Relaxed structures from a DFT study of an ordered monolayer of the phosphonic acid C8H19O3P (R-PO(OH)2 → RPO3H* + ½ H2, R = octyl) on bare Cu(111)

They can include metastable forms, forms that only their symmetry keeps from distorting, and reference structures, such as a clean host or a free molecule. Many lattices were held, and may come from another functional. Learned potentials proposed many of the starting structures, and made any amorphous part.

A slab (16 C, 28 Cu, 36 H, 6 O and 2 P atoms), relaxed in rev-vdW-DF2 with the first 14 atoms held:
88
Lattice="-6.2938 6.5407 0 -3.7763 -2.1802 0 0 0 42" pbc="T T F"
Cu -3.776 -0.727 1
Cu -1.259 -0.727 1
Cu -5.035 1.453 1
Cu -2.518 1.453 1
Cu -8.811 3.634 1
Cu -6.294 3.634 1
Cu -3.776 3.634 1
Cu -2.518 -1.453 3.055
Cu -6.294 0.727 3.055
Cu -3.776 0.727 3.055
Cu -1.259 0.727 3.055
Cu -7.553 2.907 3.055
Cu -5.035 2.907 3.055
Cu -6.294 5.087 3.055
Cu -5.037 -0.018 5.137
Cu -6.29 2.199 5.129
Cu -3.769 2.176 5.096
Cu -2.526 -0.022 5.185
Cu -7.54 4.353 5.181
Cu -5.033 4.374 5.182
Cu -6.3 6.526 5.195
Cu -5.02 1.445 7.111
Cu -2.554 1.435 7.202
Cu -3.72 3.639 7.15
Cu -3.858 -0.729 7.268
Cu -8.791 3.629 7.272
Cu -6.225 3.62 7.293
Cu -7.563 5.794 7.267
O -3.425 2.492 8.958
O -8.12 4.839 9.057
O -5.832 3.255 9.298
O -4.159 -0.74 9.355
H -1.526 0.803 10.033
H -6.982 2.708 10
P -4.452 3.043 9.969
P -2.805 -1.039 10.051
O -2.195 0.281 10.637
O -7.708 2.214 10.564
H -5.257 1.126 11.121
H -6.12 5.762 11.203
C -4.668 2.008 11.426
C -9.344 4.483 11.519
H -3.666 1.64 11.7
H -8.34 4.135 11.813
H -6.286 3.182 12.295
H -4.698 -0.923 12.381
C -5.32 2.746 12.605
C -3.74 -1.364 12.7
H -4.676 3.59 12.911
H -3.108 -0.531 13.059
H -6.16 0.948 13.472
H -7.097 5.512 13.458
C -5.554 1.817 13.796
C -6.522 6.376 13.845
H -4.585 1.4 14.135
H -9.337 3.779 14.207
H -1.951 0.869 14.644
H -7.23 2.901 14.628
C -0.986 0.466 15.013
C -6.25 2.508 14.968
H -5.662 3.394 15.278
H -4.197 -0.839 15.389
H -3.243 2.867 15.849
H -8.09 5.153 15.786
C -1.249 -0.502 16.166
C -6.461 1.588 16.17
H -5.476 1.221 16.523
H -6.575 5.653 16.545
H -3.013 0.48 16.948
H -8.193 2.598 16.982
C -2.032 0.124 17.32
C -7.2 2.252 17.331
H -6.656 3.165 17.642
H -1.501 1.028 17.676
H -9.067 4.804 18.134
H -4.135 2.594 18.218
C -2.251 -0.831 18.494
C -3.604 3.51 18.538
H -6.385 0.996 18.888
H -7.561 5.364 18.865
H -4.036 0.125 19.313
H -5.37 4.477 19.382
C -3.037 -0.207 19.647
C -4.359 4.165 19.695
H -2.516 0.676 20.053
H -7.609 2.883 20.056
H -3.18 -0.922 20.473
H -4.471 3.475 20.547

A slab (16 C, 28 Cu, 36 H, 6 O and 2 P atoms), relaxed in rev-vdW-DF2 with the first 14 atoms held:
88
Lattice="-6.2938 6.5407 0 -3.7763 -2.1802 0 0 0 42" pbc="T T F"
Cu -3.776 -0.727 1
Cu -1.259 -0.727 1
Cu -5.035 1.453 1
Cu -2.518 1.453 1
Cu -8.811 3.634 1
Cu -6.294 3.634 1
Cu -3.776 3.634 1
Cu -2.518 -1.453 3.055
Cu -6.294 0.727 3.055
Cu -3.776 0.727 3.055
Cu -1.259 0.727 3.055
Cu -7.553 2.907 3.055
Cu -5.035 2.907 3.055
Cu -6.294 5.087 3.055
Cu -2.518 0.017 5.135
Cu -7.553 4.346 5.129
Cu -10.064 4.36 5.099
Cu -5.032 0.009 5.192
Cu -6.296 2.164 5.19
Cu -3.761 2.171 5.183
Cu -5.037 4.339 5.177
Cu -7.538 5.806 7.115
Cu -3.719 -0.726 7.175
Cu -8.847 3.621 7.191
Cu -6.368 3.635 7.237
Cu -2.447 1.441 7.307
Cu -5.007 1.451 7.271
Cu -3.779 3.616 7.265
O -3.411 -1.792 9.011
O -4.323 2.697 9.076
O -2.079 1.044 9.307
O -6.678 3.639 9.282
P -4.476 -1.278 10
H -3.275 0.579 10.032
H -7.857 3.046 9.971
P -5.335 3.378 10.018
O -4.027 0.111 10.58
O -4.761 4.726 10.573
H -7.335 5.38 11.109
H -5.974 1.415 11.156
C -0.947 -0.122 11.468
C -5.692 2.424 11.499
H -1.939 0.164 11.86
H -6.598 2.873 11.94
H -3.648 1.987 12.096
H -8.971 4.119 12.178
C -4.583 2.355 12.55
C -9.966 4.36 12.578
H -3.634 -1.137 12.939
H -4.375 3.368 12.938
H -5.229 0.431 13.281
H -6.651 4.576 13.353
C -4.992 1.429 13.696
C -6.505 5.601 13.744
H -5.935 1.8 14.145
H -1.182 -0.653 14.196
H -2.992 0.914 14.338
H -8.242 3.078 14.376
C -3.933 1.291 14.787
C -5.428 5.568 14.828
H -3.692 2.29 15.197
H -9.038 4.408 15.223
H -4.591 -0.639 15.513
H -5.966 3.611 15.575
C -4.36 0.363 15.924
C -5.776 4.624 15.98
H -5.311 0.733 16.357
H -6.732 4.947 16.436
H -2.368 -0.142 16.602
H -7.528 2.016 16.618
C -3.318 0.232 17.033
C -4.705 4.538 17.067
H -3.088 1.235 17.44
H -8.279 3.368 17.469
H -3.985 -1.69 17.757
H -5.295 2.596 17.801
C -3.756 -0.69 18.171
C -5.092 3.602 18.212
H -4.706 -0.316 18.594
H -6.047 3.945 18.65
H -3.073 3.151 18.911
H -8.053 5.345 18.897
C -2.721 -0.821 19.287
C -4.038 3.502 19.313
H -2.524 0.154 19.764
H -7.637 2.301 19.786
H -3.059 -1.517 20.071
H -4.347 2.799 20.103

A slab (16 C, 28 Cu, 36 H, 6 O and 2 P atoms), relaxed in rev-vdW-DF2 with the first 14 atoms held:
88
Lattice="-6.2938 6.5407 0 -3.7763 -2.1802 0 0 0 42" pbc="T T F"
Cu -3.776 -0.727 1
Cu -1.259 -0.727 1
Cu -5.035 1.453 1
Cu -2.518 1.453 1
Cu -8.811 3.634 1
Cu -6.294 3.634 1
Cu -3.776 3.634 1
Cu -2.518 -1.453 3.055
Cu -6.294 0.727 3.055
Cu -3.776 0.727 3.055
Cu -1.259 0.727 3.055
Cu -7.553 2.907 3.055
Cu -5.035 2.907 3.055
Cu -6.294 5.087 3.055
Cu -5.026 -0.03 5.134
Cu -6.297 2.185 5.123
Cu -3.767 2.175 5.122
Cu -3.768 -2.175 5.191
Cu -2.526 -0.009 5.192
Cu -7.541 4.358 5.165
Cu -5.028 4.363 5.172
Cu -5.026 1.445 7.106
Cu -1.26 -0.725 7.219
Cu -2.529 1.431 7.21
Cu -8.795 3.62 7.224
Cu -6.252 3.598 7.236
Cu -3.756 3.612 7.207
Cu -3.782 -0.717 7.341
O -2.62 2.584 8.919
O -6.249 3.448 9.334
O -8.768 3.663 9.285
O -3.995 -0.367 9.353
O -7.402 5.714 9.596
H -6.408 6.014 9.586
P -7.474 4.156 9.91
P -5.252 0.254 9.962
H -5.415 2.442 10.052
O -4.96 1.687 10.575
H -2.199 0.482 11.101
C -2.018 1.519 11.419
H -2.994 1.946 11.698
C -7.574 4.027 11.705
H -4.522 4.147 11.731
H -8.492 4.589 11.96
H -6.733 4.607 12.126
H -3.814 -0.926 12.279
H -6.627 2.158 12.262
C -7.626 2.621 12.318
C -4.813 -0.573 12.592
H -4.678 0.486 12.878
H -1.549 -0.266 13.558
C -1.505 0.811 13.81
C -8.099 2.699 13.771
H -5.347 5.302 13.797
H -4.928 2.805 13.99
H -2.544 1.1 14.054
H -7.467 3.428 14.317
C -4.314 3.554 14.531
H -3.284 3.147 14.552
H -3.363 -1.479 14.812
C -4.4 -1.171 15.042
H -4.344 -0.092 15.281
H -5.86 4.138 15.924
C -4.835 3.72 15.96
H -7.551 5.718 16.005
C -1.126 0.246 16.266
H -5.454 1.668 16.287
H -2.138 0.61 16.527
H -7.997 2.303 16.478
C -4.847 2.442 16.798
H -3.82 2.031 16.859
H -9.297 4.278 17.245
C -3.99 -1.822 17.485
H -3.799 -0.756 17.704
H -6.429 3.049 18.136
C -5.395 2.662 18.209
H -7.333 5.172 18.482
H -5.942 0.583 18.592
C -0.785 -0.322 18.729
H -4.809 3.458 18.705
H -1.743 0.163 18.996
C -5.379 1.401 19.073
H -4.349 1.043 19.233
H -8.955 3.576 19.7
C -6.14 6.246 19.933
H -5.827 1.582 20.062
H -3.398 -1.442 20.244
H -6.579 5.723 20.797

A slab (16 C, 28 Cu, 36 H, 6 O and 2 P atoms), relaxed in rev-vdW-DF2 with the first 14 atoms held:
88
Lattice="-6.2938 6.5407 0 -3.7763 -2.1802 0 0 0 42" pbc="T T F"
Cu -3.776 -0.727 1
Cu -1.259 -0.727 1
Cu -5.035 1.453 1
Cu -2.518 1.453 1
Cu -8.811 3.634 1
Cu -6.294 3.634 1
Cu -3.776 3.634 1
Cu -2.518 -1.453 3.055
Cu -6.294 0.727 3.055
Cu -3.776 0.727 3.055
Cu -1.259 0.727 3.055
Cu -7.553 2.907 3.055
Cu -5.035 2.907 3.055
Cu -6.294 5.087 3.055
Cu -6.299 2.183 5.11
Cu -3.763 2.165 5.122
Cu -5.042 4.367 5.136
Cu -3.778 -2.174 5.19
Cu -5.034 -0.036 5.154
Cu -2.528 -0.004 5.227
Cu -7.549 4.365 5.173
Cu -5.029 1.446 7.112
Cu -3.768 3.613 7.148
Cu -8.798 3.619 7.198
Cu -6.27 3.568 7.208
Cu -3.787 -0.711 7.333
Cu -1.257 -0.716 7.261
Cu -2.54 1.484 7.305
O -6.023 3.369 9.21
O -8.773 3.501 9.212
O -3.912 -0.593 9.338
O -2.612 2.241 9.264
H -8.202 4.778 9.569
O -7.448 5.493 9.584
P -6.044 4.755 9.827
P -5.082 0.01 10.107
H -3.96 1.88 10.054
O -4.686 1.45 10.628
H -1.843 0.281 11.393
H -7.463 2.236 11.597
C -5.842 4.777 11.617
C -1.691 1.34 11.656
H -5.891 5.852 11.865
H -2.673 1.726 11.977
H -6.744 4.316 12.057
H -4.655 3.062 12.181
C -4.571 4.159 12.212
H -3.445 -0.971 12.479
C -4.46 -0.671 12.798
H -4.384 0.398 13.064
C -8.159 2.456 13.654
H -8.02 3.557 13.662
H -1.185 -0.367 13.761
H -6.054 1.97 13.85
C -1.109 0.706 14.029
H -5.32 4.456 14.219
H -2.134 1.012 14.313
C -6.999 1.804 14.403
H -3.374 2.887 14.428
H -2.95 -1.67 14.983
C -3.966 -1.317 15.237
H -3.86 -0.243 15.483
C -6.87 2.338 15.83
H -6.714 3.435 15.792
H -4.782 1.843 16.129
H -7.163 5.591 16.206
H -7.833 2.191 16.358
C -0.7 0.114 16.467
H -1.697 0.509 16.743
H -5.91 0.61 16.71
C -5.749 1.705 16.652
H -8.876 4.068 17.432
C -3.546 -1.986 17.676
H -3.302 -0.928 17.883
H -5.462 3.369 17.999
C -5.643 2.28 18.066
H -3.561 1.719 18.41
H -6.618 2.166 18.578
H -6.961 5.059 18.701
C -4.544 1.627 18.904
C -6.658 6.096 18.931
H -4.742 0.552 19.05
H -1.298 0.086 19.196
H -4.463 2.09 19.9
H -8.557 3.367 19.902
C -9.486 3.918 20.129
H -2.907 -1.596 20.411
H -6.173 5.624 21.008

A slab (8 C, 16 Cu, 18 H, 3 O and 1 P atoms), relaxed in rev-vdW-DF2 with the first 8 atoms held:
46
Lattice="-2.5175 4.3604 0 -3.7763 -2.1802 0 0 0 42" pbc="T T F"
Cu -3.776 -0.727 1
Cu -1.259 -0.727 1
Cu -5.035 1.453 1
Cu -2.518 1.453 1
Cu -2.517 -1.454 3.055
Cu -3.776 0.727 3.055
Cu -1.259 0.727 3.055
Cu -2.517 2.907 3.055
Cu -2.499 0.013 5.113
Cu -6.259 2.199 5.146
Cu -5.024 0.009 5.174
Cu -3.761 2.169 5.155
Cu -3.739 3.636 7.132
Cu -3.735 -0.712 7.206
Cu -2.478 1.454 7.226
Cu -5.043 1.482 7.28
O -2.733 0.46 9.037
O -5.122 1.328 9.339
P -3.754 1.066 10.026
H -2.496 2.903 10.059
O -3.208 2.41 10.634
H -4.348 -0.994 10.974
C -4.03 -0.033 11.422
H -1.961 -0.561 11.774
H -4.901 0.358 11.977
C -2.837 -0.242 12.357
H -2.576 0.711 12.849
H -6.015 2.137 12.906
C -3.151 -1.303 13.413
H -3.644 2.363 13.689
H -4.004 -0.966 14.036
C -4.484 2.719 14.315
H -1.6 -0.723 14.813
H -5.21 0.76 14.871
C -4.824 1.669 15.371
H -2.827 0.888 15.65
H -5.658 2.041 15.998
C -3.65 1.29 16.272
H -3.245 2.198 16.755
H -4.442 -0.631 16.854
C -4.023 0.266 17.344
H -2.019 -0.544 17.642
H -4.84 0.679 17.966
C -2.853 -0.138 18.24
H -2.465 0.725 18.804
H -3.149 -0.911 18.967

A slab (8 C, 16 Cu, 18 H, 3 O and 1 P atoms), relaxed in rev-vdW-DF2 with the first 8 atoms held:
46
Lattice="5.035 0 0 2.5175 4.3604 0 0 0 42" pbc="T T F"
Cu 2.518 1.453 1
Cu 5.035 1.453 1
Cu 3.776 3.634 1
Cu 6.294 3.634 1
Cu 1.259 0.727 3.055
Cu 3.776 0.727 3.055
Cu 2.518 2.907 3.055
Cu 5.035 2.907 3.055
Cu 3.757 2.177 5.132
Cu 7.547 4.356 5.103
Cu 2.52 0.006 5.16
Cu 1.27 2.183 5.152
Cu 5.02 1.461 7.116
Cu 3.766 3.623 7.167
Cu 6.29 3.621 7.215
Cu 2.492 1.438 7.312
O 7.001 3.997 9.073
O 2.506 1.262 9.414
P 3.846 0.734 9.934
H 5.86 1.691 9.864
O 4.9 1.95 10.021
C 3.649 0.14 11.628
H 3.007 3.418 11.596
H 5.479 3.64 11.568
H 3.143 0.931 12.211
C 2.463 4.101 12.275
H 0.584 0.638 12.385
H 1.678 2.515 13.522
C 2.278 3.439 13.641
H 4.21 2.457 13.671
C 3.599 3.104 14.331
H 6.715 4.102 14.297
H 4.188 4.035 14.462
H 2.832 1.492 15.553
H 5.348 1.441 15.733
C 3.419 2.423 15.687
H 2.806 3.07 16.343
C 4.736 2.094 16.386
H 5.324 3.024 16.514
H 3.972 0.488 17.614
C 4.552 1.421 17.747
H 1.469 0.449 17.821
C 0.84 1.108 18.442
H 3.936 2.071 18.394
H 1.416 2.03 18.629
H 0.684 0.61 19.412

A slab (8 C, 16 Cu, 18 H, 3 O and 1 P atoms), relaxed in rev-vdW-DF2 with the first 8 atoms held:
46
Lattice="-2.5175 4.3604 0 -3.7763 -2.1802 0 0 0 42" pbc="T T F"
Cu -3.776 -0.727 1
Cu -1.259 -0.727 1
Cu -5.035 1.453 1
Cu -2.518 1.453 1
Cu -2.517 -1.454 3.055
Cu -3.776 0.727 3.055
Cu -1.259 0.727 3.055
Cu -2.517 2.907 3.055
Cu -3.755 -2.168 5.109
Cu -5.039 0.014 5.16
Cu -2.489 0.022 5.154
Cu -3.76 2.186 5.163
Cu -3.754 -0.693 7.149
Cu -1.228 -0.689 7.183
Cu -5.005 1.485 7.202
Cu -2.498 1.442 7.31
O -5.96 1.846 8.985
O -2.731 1.56 9.391
P -2.245 2.887 10.027
H -3.816 0.849 10.134
O -4.608 0.466 10.685
H -1.855 -1.036 10.974
C -3.34 3.399 11.365
H -0.627 0.116 11.522
H -3.304 1.525 12.462
C -3.172 2.602 12.665
H -2.14 2.728 13.04
H -2.681 -1.377 13.339
C -4.168 3.029 13.745
H -1.477 -0.271 14.017
H -4.253 1.096 14.706
C -4.069 2.151 14.992
H -3.031 2.178 15.378
H -3.553 -1.82 15.728
C -5.032 2.543 16.113
H -2.31 -0.775 16.429
H -5.164 0.577 17.002
C -4.932 1.613 17.322
H -3.883 1.588 17.676
H -0.599 -0.144 18.137
C -5.844 1.996 18.488
H -3.079 -1.34 18.824
H -2.223 2.182 19.358
C -1.951 3.206 19.664
H -4.693 0.992 20.045
H -2.607 3.493 20.5

A slab (8 C, 20 Cu, 18 H, 3 O and 1 P atoms), relaxed in rev-vdW-DF2 with the first 10 atoms held:
50
Lattice="-5.035 4.3604 0 -3.7763 -2.1802 0 0 0 42" pbc="T T F"
Cu -3.776 -0.727 1
Cu -1.259 -0.727 1
Cu -7.552 1.453 1
Cu -5.035 1.453 1
Cu -2.518 1.453 1
Cu -2.518 -1.453 3.055
Cu -6.294 0.727 3.055
Cu -3.776 0.727 3.055
Cu -1.259 0.727 3.055
Cu -5.035 2.907 3.055
Cu -2.521 -0.022 5.122
Cu -6.282 2.151 5.142
Cu -5.038 4.353 5.131
Cu -5.045 -0.018 5.189
Cu -3.785 2.135 5.157
Cu -3.748 -0.785 7.22
Cu -7.572 1.422 7.166
Cu -2.519 1.429 7.216
Cu -6.268 3.6 7.176
Cu -5.09 1.439 7.329
O -2.776 0.331 8.958
O -5.167 1.12 9.423
P -3.777 0.825 10.035
H -6.313 0.474 10.189
O -3.221 2.115 10.747
H -4.382 -1.314 10.757
H -6.91 3.215 11.187
C -3.931 -0.454 11.287
C -2.621 -0.879 11.96
H -4.672 -0.118 12.033
H -4.496 3.625 12.275
H -2.203 -0.032 12.533
H -5.801 1.691 12.86
C -7.879 2.28 12.879
H -3.625 -1.835 13.625
C -6.613 1.82 13.601
H -3.309 1.897 13.651
H -6.267 2.611 14.293
C -6.81 0.514 14.369
H -4.708 0.007 14.506
H -2.275 0.149 15.143
H -3.899 2.795 15.053
C -5.587 0.076 15.175
H -5.336 0.859 15.916
C -2.011 0.921 15.891
H -3.684 -1.831 16.051
H -2.888 0.999 16.56
C -0.796 0.459 16.695
H -0.981 -0.513 17.18
H -4.317 -0.995 17.484

A slab (8 C, 20 Cu, 18 H, 3 O and 1 P atoms), relaxed in rev-vdW-DF2 with the first 10 atoms held:
50
Lattice="-5.035 4.3604 0 -3.7763 -2.1802 0 0 0 42" pbc="T T F"
Cu -3.776 -0.727 1
Cu -1.259 -0.727 1
Cu -7.552 1.453 1
Cu -5.035 1.453 1
Cu -2.518 1.453 1
Cu -2.518 -1.453 3.055
Cu -6.294 0.727 3.055
Cu -3.776 0.727 3.055
Cu -1.259 0.727 3.055
Cu -5.035 2.907 3.055
Cu -5.035 -0.012 5.127
Cu -2.518 -0.029 5.114
Cu -5.027 4.324 5.146
Cu -6.299 2.133 5.177
Cu -3.797 2.169 5.183
Cu -3.774 -0.764 7.179
Cu -2.499 1.39 7.159
Cu -6.31 3.614 7.185
Cu -7.58 1.43 7.309
Cu -5.02 1.391 7.273
O -4.988 1.167 9.28
O -7.472 1.77 9.287
H -3.73 1.449 9.962
P -6.326 1.115 10.064
O -2.842 1.776 10.392
H -5.427 3.874 11.043
H -2.123 -0.601 11.348
C -6.098 1.894 11.673
C -6.175 3.423 11.72
H -5.126 1.534 12.059
H -6.87 1.457 12.331
H -4.108 -0.603 12.715
H -2.06 1.374 13.027
C -0.928 -0.458 13.159
C -4.835 -1.131 13.364
H -4.966 3.571 13.514
H -6.692 3.389 13.818
H -4.073 1.338 14.465
C -4.619 -0.728 14.824
H -5.795 1.088 14.782
H -3.608 -1.048 15.148
C -4.783 0.766 15.096
H -1.552 0.889 15.462
H -4.067 3.237 16.224
C -4.568 1.14 16.564
H -5.784 2.952 16.584
C -4.758 2.632 16.834
H -3.552 0.83 16.871
H -5.267 0.555 17.191
H -4.578 2.881 17.892

A slab (8 C, 20 Cu, 18 H, 3 O and 1 P atoms), relaxed in rev-vdW-DF2 with the first 10 atoms held:
50
Lattice="-5.035 4.3604 0 -3.7763 -2.1802 0 0 0 42" pbc="T T F"
Cu -3.776 -0.727 1
Cu -1.259 -0.727 1
Cu -7.552 1.453 1
Cu -5.035 1.453 1
Cu -2.518 1.453 1
Cu -2.518 -1.453 3.055
Cu -6.294 0.727 3.055
Cu -3.776 0.727 3.055
Cu -1.259 0.727 3.055
Cu -5.035 2.907 3.055
Cu -2.519 -0.01 5.139
Cu -6.29 2.15 5.13
Cu -5.032 4.33 5.117
Cu -5.058 -0.014 5.171
Cu -3.779 2.134 5.189
Cu -3.772 -0.783 7.163
Cu -7.564 1.448 7.188
Cu -6.289 3.61 7.182
Cu -5.048 1.439 7.273
Cu -2.52 1.384 7.301
O -5.565 1.637 9.205
O -2.455 1.349 9.333
H -3.395 0.482 10.039
P -5.597 0.374 10.078
O -4.144 -0.051 10.525
H -7.478 2.569 11.145
C -6.503 0.693 11.616
H -3.682 2.325 11.572
H -5.836 2.77 11.75
C -6.762 2.182 11.89
H -5.911 0.236 12.428
H -3.35 -0.145 12.842
C -7.302 2.409 13.303
H -1.703 0.135 13.418
H -8.206 1.788 13.456
C -2.606 -0.487 13.583
H -6.561 2.049 14.044
H -4.296 1.518 14.517
C -3.138 -0.247 14.996
H -2.655 1.863 15.074
H -4.018 -0.897 15.171
C -3.529 1.206 15.256
H -2.381 -0.56 15.74
H -5.221 3.232 16.188
C -4.059 1.45 16.669
H -4.928 0.788 16.847
H -7.368 1.398 16.802
C -4.457 2.904 16.914
H -3.29 1.143 17.402
H -4.87 3.052 17.924
